Relaxed surfaces of VTi4C5 (I4/m)

Miller indices refer to the conventional cell with roughly a = 6.8 Å, c = 4.3 Å. A slab's termination, or an adsorbate's site, needn't be the most stable one. Unless it was free, the lattice is the bulk crystal's, which may come from another functional.

A (001) slab (25 C, 20 Ti and 5 V atoms), relaxed in r2SCAN:
50
Lattice="6.7794 0 0 0 6.7794 0 0 0 23.2761" pbc="T T F"
C 4.789 0.669 7.328
C 0.669 1.991 7.328
C 3.39 3.39 7.326
C 6.111 4.789 7.328
C 1.991 6.111 7.328
Ti 2.702 1.355 7.423
Ti 5.425 2.702 7.423
Ti 1.355 4.077 7.423
Ti 4.077 5.425 7.423
V 0 0 7.551
C 0 0 9.485
Ti 4.736 0.678 9.526
C 2.719 1.382 9.478
Ti 0.678 2.043 9.526
C 5.398 2.719 9.478
V 3.39 3.39 9.545
C 1.382 4.061 9.478
Ti 6.102 4.736 9.526
C 4.061 5.398 9.478
Ti 2.043 6.102 9.526
V 0 0 11.638
C 4.773 0.673 11.638
Ti 2.716 1.362 11.638
C 0.673 2.007 11.638
Ti 5.417 2.716 11.638
C 3.39 3.39 11.638
Ti 1.362 4.064 11.638
C 6.107 4.773 11.638
Ti 4.064 5.417 11.638
C 2.007 6.107 11.638
V 3.39 3.39 13.731
C 0 0 13.791
Ti 4.736 0.678 13.75
C 2.719 1.382 13.798
Ti 0.678 2.043 13.75
C 5.398 2.719 13.798
C 1.382 4.061 13.798
Ti 6.102 4.736 13.75
C 4.061 5.398 13.798
Ti 2.043 6.102 13.75
V 0 0 15.725
C 4.789 0.669 15.948
Ti 2.702 1.355 15.853
C 0.669 1.991 15.948
Ti 5.425 2.702 15.853
Ti 1.355 4.077 15.853
C 6.111 4.789 15.948
Ti 4.077 5.425 15.853
C 1.991 6.111 15.948
C 3.39 3.39 15.95

A (310) slab (25 C, 20 Ti and 5 V atoms), relaxed in r2SCAN:
50
Lattice="4.288 0 0 2.144 10.7192 0 0 0 23.3327" pbc="T T F"
C 4.288 0.05 7.348
C 4.288 4.227 7.344
C 2.144 6.436 7.322
C 2.144 2.142 7.392
Ti 4.288 6.428 7.437
C 4.288 8.58 7.373
Ti 2.144 0.024 7.462
Ti 2.144 4.257 7.466
Ti 2.144 8.586 7.452
V 4.288 2.143 7.564
C 4.288 2.146 9.488
C 2.144 4.288 9.537
Ti 2.144 6.436 9.535
C 4.288 6.456 9.5
C 2.144 8.576 9.503
V 4.288 8.575 9.544
C 4.288 10.689 9.513
Ti 2.144 2.14 9.567
Ti 4.288 4.309 9.56
Ti 2.144 10.697 9.567
C 4.288 8.578 11.634
Ti 2.144 0.006 11.676
Ti 4.288 2.147 11.676
C 2.144 2.17 11.68
V 2.144 4.288 11.666
C 4.288 4.288 11.666
C 2.144 6.405 11.653
Ti 4.288 6.429 11.656
Ti 2.144 8.57 11.656
C 2.144 10.717 11.698
V 0 0 13.789
C 2.144 -0.001 13.829
Ti 2.144 2.139 13.797
C 4.288 2.12 13.833
C 2.144 4.288 13.796
Ti 4.288 4.266 13.772
Ti 2.144 6.435 13.765
C 4.288 6.429 13.845
C 2.144 8.606 13.82
Ti 4.288 8.598 13.765
V 4.288 6.432 15.769
Ti 4.288 2.148 15.896
Ti 2.144 4.319 15.867
C 2.144 6.433 15.941
Ti 2.144 8.552 15.871
Ti 4.288 10.709 15.88
C 2.144 2.139 16.01
C 4.288 4.348 15.989
C 4.288 8.525 15.984
C 2.144 10.714 15.96
